Relaxed structures: Fm-3m Pd(110) on I41/amd TbPO4(100)

8 cells of Pd(110) on 2 of TbPO4(100), with [1-12] along [01-1]; the film is strained by +1.5% and −4.7% in the plane and +2.3% along its normal. The learned potential PET-MAD placed the film on the substrate, for up to three pairs of terminations. DFT then relaxed up to 6 Å on each side of the interface, with the rest of the substrate held and the rest of the film rigid, and the same atoms of each slab alone.

The interface (O96P24Pd72Tb24), relaxed in r2SCAN+rVV10:
216
Lattice="6.0399 6.8821 0 -6.0399 6.8821 0 0 0 46.08" pbc="T T F"
O -0.991 3.44 6.826
O -0.522 6.882 6.826
O 5.518 6.882 6.826
O -0.991 10.322 6.826
O 1.026 2.253 7.935
P 0.02 3.441 7.945
O 1.025 4.63 7.931
O -2.537 5.694 7.933
O 3.502 5.694 7.933
P -1.532 6.882 7.946
P 4.508 6.882 7.946
O -2.538 8.07 7.935
O 3.502 8.07 7.935
O 1.026 9.135 7.935
P 0.02 10.323 7.945
O 1.025 11.512 7.931
Tb -2.924 3.442 8.066
Tb -4.629 6.882 8.064
Tb 1.411 6.882 8.064
Tb -2.924 10.324 8.066
O -0.875 3.442 9.233
O -0.636 6.881 9.233
O 5.404 6.881 9.233
O -0.875 10.324 9.233
O 2.487 3.443 10.245
O -3.999 6.881 10.246
O 2.041 6.881 10.246
O 2.487 10.325 10.245
O 0.559 2.235 11.446
Tb -1.494 3.442 11.444
P 1.515 3.442 11.444
O 0.559 4.648 11.449
O -2.07 5.676 11.448
O 3.97 5.676 11.448
P -3.026 6.882 11.443
Tb -0.017 6.883 11.445
P 3.014 6.882 11.443
Tb 6.023 6.883 11.445
O -2.071 8.089 11.446
O 3.969 8.089 11.446
O 0.559 9.117 11.446
Tb -1.494 10.324 11.444
P 1.515 10.324 11.444
O 0.559 11.53 11.449
O 2.465 3.441 12.652
O -3.975 6.882 12.652
O 2.065 6.882 12.652
O 2.465 10.323 12.652
O -0.955 3.441 13.684
O -0.555 6.882 13.684
O 5.485 6.882 13.684
O -0.955 10.323 13.684
O 0.955 2.236 14.889
Tb -3.02 3.441 14.889
P 0 3.441 14.889
Tb 3.02 3.441 14.889
O 0.955 4.646 14.889
O -2.465 5.677 14.889
O 3.575 5.677 14.889
Tb -4.53 6.882 14.889
P -1.51 6.882 14.889
Tb 1.51 6.882 14.889
P 4.53 6.882 14.889
O -2.465 8.087 14.889
O 3.575 8.087 14.889
O 0.955 9.118 14.889
P 0 10.323 14.889
O 0.955 11.528 14.889
O -0.955 3.441 16.093
O -0.555 6.882 16.093
O 5.485 6.882 16.093
O -0.955 10.323 16.093
O 2.465 3.441 17.125
O -3.975 6.882 17.125
O 2.065 6.882 17.125
O 2.465 10.323 17.125
Tb 0 0 18.33
O 0.555 2.236 18.33
Tb -1.51 3.441 18.33
P 1.51 3.441 18.33
O 0.555 4.646 18.33
O -2.064 5.677 18.33
O 3.975 5.677 18.33
P -3.02 6.882 18.33
Tb 0 6.882 18.33
P 3.02 6.882 18.33
O -2.064 8.087 18.33
O 3.975 8.087 18.33
O 0.555 9.118 18.33
Tb -1.51 10.323 18.33
P 1.51 10.323 18.33
O 0.555 11.528 18.33
O 2.465 3.441 19.535
O -3.975 6.882 19.535
O 2.065 6.882 19.535
O 2.465 10.323 19.535
O -0.955 3.441 20.566
O -0.555 6.882 20.566
O 5.485 6.882 20.566
O -0.955 10.323 20.566
O 0.953 2.233 21.777
Tb -3.019 3.44 21.762
P -0.006 3.438 21.783
Tb 3.019 3.44 21.767
O 0.952 4.644 21.782
O -2.46 5.675 21.78
O 3.579 5.674 21.778
Tb -4.523 6.881 21.767
P -1.501 6.882 21.786
Tb 1.509 6.881 21.765
P 4.537 6.88 21.779
O -2.461 8.087 21.782
O 3.579 8.086 21.781
O 0.954 9.117 21.774
P -0.004 10.323 21.778
O 0.954 11.529 21.774
O -0.967 3.432 22.99
O -0.543 6.884 22.995
O 5.504 6.878 22.982
O -0.965 10.325 22.985
O 2.46 3.431 23.992
O -3.954 6.869 24.003
O 2.096 6.87 23.977
O 2.435 10.326 23.974
O 0.556 2.24 25.23
P 1.509 3.457 25.213
O 0.526 4.644 25.18
O -2.031 5.656 25.21
O 4.034 5.682 25.203
P -3.012 6.846 25.23
Tb -5.983 6.874 25.223
P 3.069 6.885 25.166
O 4.042 8.079 25.177
O 0.5 9.1 25.179
Tb -1.56 10.305 25.232
P 1.474 10.291 25.173
O 0.513 11.496 25.24
Tb -1.525 3.431 25.25
Tb 0.03 6.868 25.27
O -2.058 8.061 25.259
O 2.092 6.907 26.349
O 2.467 10.248 26.342
O 2.469 3.499 26.397
O -3.984 6.803 26.409
Pd 0.434 1.16 28.126
Pd -0.309 3.725 28.114
Pd 3.528 4.569 28.136
Pd -0.964 6.318 28.119
Pd -1.7 8.881 28.114
Pd -4.791 5.475 28.173
Pd 2.746 7.16 28.317
Pd 2.02 9.771 28.329
Pd -1.697 2.007 29.517
Pd 2.011 2.846 29.5
Pd -2.451 4.603 29.525
Pd 1.213 5.412 29.521
Pd 5.038 6.286 29.493
Pd -3.241 7.171 29.508
Pd 0.452 8.011 29.526
Pd -0.27 10.612 29.499
Pd 0.537 1.11 30.924
Pd 3.519 4.58 30.919
Pd -4.752 5.413 30.918
Pd 2.781 7.157 30.923
Pd -1.765 8.881 30.928
Pd 2.033 9.72 30.923
Pd -0.218 3.702 30.958
Pd -1.002 6.29 30.964
Pd -1.732 1.975 32.336
Pd 2.038 2.842 32.34
Pd -2.498 4.555 32.345
Pd 1.282 5.428 32.346
Pd 5.058 6.28 32.323
Pd -3.256 7.14 32.34
Pd 0.518 8.008 32.34
Pd -0.238 10.585 32.326
Pd 0.525 1.119 33.745
Pd -0.23 3.7 33.745
Pd 3.545 4.56 33.745
Pd -0.985 6.28 33.745
Pd 2.79 7.141 33.745
Pd -1.739 8.861 33.745
Pd 2.035 9.721 33.745
Pd 1.28 12.302 33.745
Pd 2.036 2.84 35.124
Pd -2.494 4.56 35.124
Pd 1.281 5.42 35.124
Pd 5.056 6.281 35.124
Pd -3.249 7.141 35.124
Pd 0.526 8.001 35.124
Pd 4.301 8.862 35.124
Pd -0.229 10.582 35.124
Pd 0.527 1.118 36.529
Pd -0.229 3.699 36.529
Pd 3.546 4.559 36.529
Pd -0.983 6.28 36.529
Pd 2.792 7.14 36.529
Pd -1.738 8.861 36.529
Pd 2.036 9.721 36.529
Pd 1.281 12.302 36.529
Pd -1.736 1.978 37.96
Pd 2.038 2.838 37.96
Pd -2.491 4.558 37.96
Pd 1.284 5.419 37.96
Pd 5.059 6.279 37.96
Pd -3.246 7.139 37.96
Pd 0.529 7.999 37.96
Pd -0.226 10.58 37.96
Pd 0.529 1.118 39.282
Pd -0.226 3.699 39.282
Pd 3.548 4.559 39.282
Pd -4.756 5.42 39.282
Pd -0.981 6.28 39.282
Pd 2.793 7.14 39.282
Pd -1.736 8.861 39.282
Pd 2.038 9.721 39.282

The strained slab of Fm-3m Pd(110) alone (Pd72), relaxed in r2SCAN+rVV10:
72
Lattice="6.0399 6.8821 0 -6.0399 6.8821 0 0 0 25.6" pbc="T T F"
Pd 0.543 1.119 7.258
Pd -0.212 3.7 7.258
Pd 3.563 4.56 7.258
Pd -4.742 5.421 7.258
Pd -0.967 6.281 7.258
Pd 2.808 7.141 7.258
Pd -1.722 8.862 7.258
Pd 2.053 9.722 7.258
Pd -1.722 1.978 8.581
Pd 2.053 2.838 8.581
Pd -2.477 4.559 8.581
Pd 1.298 5.419 8.581
Pd 5.073 6.279 8.581
Pd -3.232 7.14 8.581
Pd 0.543 8 8.581
Pd -0.212 10.581 8.581
Pd 0.541 1.117 10.012
Pd -0.214 3.698 10.012
Pd 3.561 4.558 10.012
Pd -4.744 5.419 10.012
Pd -0.969 6.279 10.012
Pd 2.806 7.139 10.012
Pd -1.724 8.86 10.012
Pd 2.051 9.72 10.012
Pd -1.724 1.977 11.414
Pd 2.051 2.837 11.414
Pd -2.479 4.558 11.414
Pd 1.296 5.418 11.414
Pd 5.071 6.278 11.414
Pd -3.234 7.139 11.414
Pd 0.541 7.999 11.414
Pd -0.214 10.58 11.414
Pd 0.541 1.117 12.804
Pd -0.214 3.698 12.804
Pd 3.561 4.558 12.804
Pd -4.744 5.418 12.804
Pd -0.969 6.279 12.804
Pd 2.806 7.139 12.804
Pd -1.724 8.86 12.804
Pd 2.051 9.72 12.804
Pd -1.723 1.978 14.183
Pd 2.051 2.838 14.183
Pd -2.478 4.559 14.183
Pd 1.297 5.419 14.183
Pd 5.071 6.279 14.183
Pd -3.233 7.139 14.183
Pd 0.542 8 14.183
Pd -0.213 10.581 14.183
Pd 0.542 1.117 15.589
Pd -0.213 3.697 15.589
Pd 3.562 4.558 15.589
Pd -4.743 5.418 15.589
Pd -0.968 6.278 15.589
Pd 2.807 7.138 15.589
Pd -1.723 8.859 15.589
Pd 2.052 9.719 15.589
Pd -1.721 1.976 17.02
Pd 2.054 2.836 17.02
Pd -2.476 4.557 17.02
Pd 1.299 5.417 17.02
Pd 5.074 6.277 17.02
Pd -3.231 7.138 17.02
Pd 0.544 7.998 17.02
Pd -0.211 10.579 17.02
Pd 0.544 1.117 18.342
Pd -0.211 3.698 18.342
Pd 3.564 4.558 18.342
Pd -4.741 5.418 18.342
Pd -0.966 6.278 18.342
Pd 2.809 7.139 18.342
Pd -1.721 8.859 18.342
Pd 2.054 9.72 18.342
